Relaxed structures: C2/c SrGeO3(10-1) on I-42d SiO2(001)

1 cell of SrGeO3(10-1) on 4 of SiO2(001), with [010] along [110]; the film is strained by +2.7% and −4.4% in the plane and +1.4% along its normal. The learned potential PET-MAD placed the film on the substrate, for up to three pairs of terminations. DFT then relaxed up to 6 Å on each side of the interface, with the rest of the substrate held and the rest of the film rigid, and the same atoms of each slab alone.

The interface (24 Ge, 152 O, 40 Si and 24 Sr atoms), relaxed in r2SCAN+rVV10:
240
Lattice="4.8856 4.8856 0 -9.7713 9.7713 0 0 0 51.2" pbc="T T F"
O -2.706 3.161 6.586
O 2.179 3.161 6.586
O -7.592 8.046 6.586
O -2.706 8.046 6.586
Si -2.2 4.274 7.473
Si 2.685 4.274 7.473
Si -7.086 9.159 7.473
Si -2.2 9.159 7.473
O -0.682 4.529 7.889
O 4.204 4.529 7.889
O -5.567 9.415 7.889
O -0.682 9.414 7.889
O -3.099 5.303 8.333
O 1.787 5.303 8.333
O -7.985 10.188 8.333
O -3.099 10.188 8.333
Si -4.553 5.085 9.012
Si 0.332 5.085 9.012
Si -9.439 9.971 9.012
Si -4.553 9.971 9.012
O -0.257 1.563 9.627
O -5.143 6.449 9.627
O -0.257 6.449 9.627
O -5.143 11.335 9.627
O 0.553 3.999 10.187
O -4.333 8.884 10.187
O 0.553 8.884 10.187
O -4.333 13.77 10.187
Si 0.057 2.606 10.821
Si -4.828 7.492 10.821
Si 0.057 7.491 10.821
Si -4.828 12.377 10.821
O -1.257 2.931 11.688
O -6.142 7.817 11.688
O -1.257 7.817 11.688
O -6.142 12.702 11.688
O 1.199 1.95 11.752
O -3.686 6.836 11.752
O 1.199 6.835 11.752
O -3.686 11.721 11.752
Si -2.443 2.443 12.654
Si 2.443 2.443 12.654
Si -7.328 7.328 12.654
Si -2.443 7.328 12.654
O -2.97 3.664 13.566
O 1.916 3.664 13.566
O -1.916 6.107 13.566
O 2.97 6.107 13.566
O -7.856 8.55 13.566
O -2.97 8.55 13.566
O -6.801 10.993 13.566
O -1.916 10.993 13.566
Si -2.443 4.886 14.478
Si 2.443 4.886 14.478
Si -7.328 9.771 14.478
Si -2.443 9.771 14.478
O -1.221 4.359 15.391
O 3.664 4.358 15.391
O -3.664 5.413 15.391
O 1.221 5.413 15.391
O -6.107 9.244 15.391
O -1.221 9.244 15.391
O -8.55 10.299 15.391
O -3.664 10.299 15.391
Si 0 0 16.303
Si -4.886 4.886 16.303
Si 0 4.886 16.303
Si -4.886 9.771 16.303
O -0.527 1.221 17.215
O 0.527 3.664 17.215
O -5.413 6.107 17.215
O -0.527 6.107 17.215
O -4.358 8.55 17.215
O 0.527 8.55 17.215
O -5.413 10.993 17.215
O -4.358 13.435 17.215
Si 0 2.443 18.127
Si -4.886 7.329 18.127
Si 0 7.328 18.127
Si -4.886 12.214 18.127
O -1.225 2.943 19.034
O -3.67 6.791 19.006
O -6.105 7.819 19.047
O -6.151 12.645 19.032
O 1.186 1.907 19.057
O 1.215 6.89 19.081
O -1.222 7.743 19.111
O -3.699 11.878 19.174
Si 2.547 7.112 19.948
Si -2.443 7.137 19.979
Si -7.29 11.981 19.952
Si -2.33 12.056 20.016
O 2.983 5.641 20.462
O -1.949 10.572 20.533
O -6.87 10.575 20.617
O -2.106 5.723 20.676
O -2.904 8.209 21.096
O 2.162 3.225 21.159
O -2.496 3.155 21.259
O -7.226 8.093 21.351
Si 2.28 4.756 21.623
Si -2.677 9.692 21.685
Si -2.546 4.671 21.814
Si -7.311 9.633 21.853
O 0.817 5.284 21.965
O -4.051 10.351 22.153
O -4.077 4.844 22.316
O -8.88 9.794 22.253
O -0.49 7.35 22.665
O 3.221 4.871 22.954
O -1.7 9.66 22.999
O -1.53 4.883 23.052
Si -0.281 8.869 23.145
O -6.395 10.001 23.145
Si -0.172 5.807 23.154
O -5.155 12.422 23.208
Si -5.073 14.019 23.262
Si -4.968 10.799 23.441
O 0.451 5.74 24.596
O 0.127 8.933 24.708
O -9.674 9.755 24.733
O -4.316 10.502 24.853
Sr 2.695 6.228 25.459
Sr -1.935 11.13 25.576
O -1.952 7.14 25.737
O -7.548 11.35 25.816
Ge -8.422 9.845 25.969
Ge -0.429 7.933 26.051
O -4.732 7.151 26.292
O -7.408 8.508 26.26
O 2.263 4.306 26.534
O 0.806 7.068 26.838
Ge -3.221 6.754 26.967
Ge 2.596 2.756 27.127
O -0.804 9.297 27.137
Sr -5.16 9.566 27.072
Sr -0.172 4.768 27.167
O -9.496 9.943 27.359
O -1.374 2.445 27.79
O -2.65 5.352 27.797
O -2.942 10.739 27.959
O -5.811 11.942 27.987
O -3.115 8.001 28.297
O 1.285 2.682 28.372
Ge -0.077 1.53 28.465
Ge -2.001 9.386 28.465
Sr -3.717 12.905 28.828
Sr 1.347 8.217 28.863
O -6.238 9.207 29.336
O 0.063 5.763 29.379
O -1.12 9.026 29.9
O 0.233 0.746 29.963
Sr -2.262 6.671 30.446
Sr -7.125 11.604 30.443
Ge 0.963 5.398 30.788
Ge -5.824 8.375 30.784
O 2.17 6.719 30.918
O -7.144 7.166 30.928
O -3.106 4.513 31.086
O -4.967 12.404 31.096
O 1.874 4.038 31.301
O -4.433 7.514 31.297
Ge -2.672 3.198 32.089
Sr 4.176 5.155 32.089
O -0.259 5.608 32.091
O -6.049 9.596 32.085
Sr -0.71 10.043 32.089
Ge -3.633 12.005 32.09
O -1.87 7.693 32.879
O -8.182 11.165 32.875
O -1.34 2.796 33.084
O -3.201 10.688 33.093
O 0.841 8.033 33.252
O -8.476 8.485 33.259
Ge -0.483 6.827 33.394
Ge -7.27 9.807 33.389
Sr 0.818 3.598 33.733
Sr -4.044 8.529 33.731
O 3.149 4.7 34.264
O -5.17 6.159 34.278
O -6.42 9.443 34.84
O -0.082 6.013 34.854
Sr 2.25 7.115 35.383
Sr -2.658 11.953 35.386
Ge 3.551 3.887 35.724
Ge -4.319 5.794 35.728
O 2.23 2.677 35.868
O -3.113 7.116 35.858
O -0.478 3.029 36.036
O -3.503 9.795 36.026
O -3.408 4.434 36.241
O -4.83 12.796 36.237
Ge 0.856 2.63 37.03
O 3.326 5.107 37.025
Sr -1.106 5.551 37.029
O -5.541 6.005 37.031
Ge -3.069 8.48 37.029
Sr -5.992 10.44 37.029
O 1.193 6.676 37.815
O -7.152 8.09 37.819
O 1.288 1.314 38.032
O -1.737 8.079 38.024
O 0.898 3.996 38.199
O -4.442 8.43 38.192
Ge 2.105 5.319 38.329
Ge -5.765 7.224 38.334
Sr 0.421 8.88 38.673
Sr -4.441 13.811 38.671
O -2.095 5.138 39.186
O -5.568 11.429 39.183
O 2.956 4.915 39.767
O -5.346 6.382 39.773
Sr 1.798 2.561 40.359
Sr -2.997 7.541 40.355
O -3.102 3.146 40.746
Ge -1.766 4.322 40.661
Ge -4.75 11.106 40.659
O -3.583 12.448 40.745
O -0.885 8.365 41.056
O -8.806 10.227 41.067
O -0.429 3.397 41.264
O -3.822 9.77 41.261
O -2.025 5.603 41.876
Sr 3.346 5.888 41.887
Sr -1.434 10.876 41.889
O -6.031 11.358 41.876
Ge 0.498 8.002 42.02
Ge -8.439 8.842 42.025
O 1.051 6.601 42.84
O -7.039 8.285 42.844
O 2.129 3.614 42.926
O -4.05 7.207 42.938
O -4.429 4.564 43.058
O -5 13.766 43.065
Ge -3.135 5.785 43.341
Ge -6.223 12.471 43.337
Sr -0.04 4.674 43.486
Sr -5.111 9.379 43.483
O -2.054 5.458 44.593
O -5.907 11.392 44.593

The strained slab of C2/c SrGeO3(10-1) alone (24 Ge, 72 O and 24 Sr atoms), relaxed in r2SCAN+rVV10:
120
Lattice="4.8856 4.8856 0 -9.7713 9.7713 0 0 0 33.6" pbc="T T F"
O 0.215 0.394 6.77
O -0.819 9.12 6.77
Sr 3.086 6.084 7.869
Sr -1.634 11.131 7.871
Ge -0.507 8.037 8.025
Ge -8.474 9.842 8.024
O -1.747 6.756 8.286
O -7.191 11.08 8.293
O -7.555 8.428 8.448
O 2.015 4.157 8.541
O 0.904 7.115 8.455
O -4.594 7.32 8.542
Ge 2.558 2.743 9.348
Ge -3.178 6.774 9.345
O 0.19 0.254 9.489
Sr -0.297 4.851 9.467
O -0.696 9.145 9.49
Sr -5.289 9.632 9.467
O -1.408 2.458 10.1
O -2.901 10.738 10.103
O -2.79 5.391 10.304
O -5.834 12.13 10.313
O 1.265 2.707 10.617
O -3.14 8.06 10.619
Ge -0.071 1.531 10.705
Ge -1.972 9.401 10.708
Sr 1.245 8.172 11.002
Sr -3.723 12.972 11.005
O 0.088 5.825 11.591
O -6.266 9.246 11.586
O 0.265 0.711 12.179
O -1.15 9.072 12.181
Sr -2.281 6.696 12.688
Sr -7.144 11.629 12.685
Ge 0.943 5.423 13.03
Ge -5.843 8.4 13.026
O 2.15 6.744 13.16
O -7.164 7.191 13.17
O -3.126 4.537 13.328
O -4.986 12.429 13.338
O 1.855 4.063 13.543
O -4.453 7.539 13.539
Ge -2.692 3.223 14.331
Sr 4.156 5.18 14.331
O -0.278 5.633 14.333
O -6.069 9.621 14.327
Sr -0.729 10.068 14.331
Ge -3.653 12.03 14.332
O -1.889 7.718 15.121
O -8.202 11.19 15.117
O -1.36 2.821 15.326
O -3.221 10.713 15.335
O 0.821 8.058 15.494
O -8.496 8.51 15.501
Ge -0.503 6.852 15.636
Ge -7.29 9.832 15.631
Sr 0.798 3.623 15.975
Sr -4.064 8.554 15.973
O 3.129 4.725 16.506
O -5.19 6.184 16.52
O -0.101 6.038 17.096
O -6.439 9.468 17.081
Sr 2.23 7.14 17.625
Sr -2.678 11.978 17.628
Ge 3.531 3.912 17.966
Ge -4.339 5.819 17.97
O 2.21 2.702 18.11
O -3.132 7.141 18.099
O -0.497 3.054 18.278
O -3.523 9.82 18.268
O -3.428 4.46 18.483
O -4.85 12.821 18.479
Ge 0.836 2.655 19.272
O 3.306 5.132 19.267
Sr -1.126 5.576 19.271
O -5.561 6.03 19.273
Ge -3.089 8.505 19.271
Sr -6.012 10.465 19.271
O 1.173 6.701 20.057
O -7.172 8.115 20.061
O 1.268 1.339 20.274
O -1.757 8.104 20.266
O 0.879 4.021 20.441
O -4.461 8.455 20.434
Ge 2.085 5.344 20.571
Ge -5.785 7.249 20.576
Sr 0.401 8.905 20.915
Sr -4.461 13.836 20.913
O -2.114 5.163 21.428
O -5.587 11.454 21.425
O 2.936 4.94 22.009
O -5.365 6.407 22.015
Sr 1.778 2.586 22.601
Sr -3.016 7.566 22.596
Ge -1.786 4.347 22.903
Ge -4.769 11.131 22.901
O -3.122 3.171 22.988
O -3.603 12.473 22.987
O -0.905 8.39 23.298
O -8.825 10.252 23.309
O -0.449 3.421 23.506
O -3.842 9.794 23.503
O -2.044 5.628 24.118
Sr 3.326 5.913 24.129
Sr -1.454 10.902 24.131
O -6.051 11.383 24.118
Ge 0.478 8.027 24.262
Ge -8.458 8.867 24.267
O 1.031 6.626 25.082
O -7.059 8.31 25.086
O 2.11 3.639 25.168
O -4.069 7.232 25.18
O -4.449 4.589 25.3
O -5.02 13.791 25.307
Ge -3.154 5.81 25.583
Ge -6.242 12.496 25.579
Sr -0.06 4.699 25.728
Sr -5.131 9.404 25.725
O -2.073 5.483 26.835
O -5.927 11.417 26.835
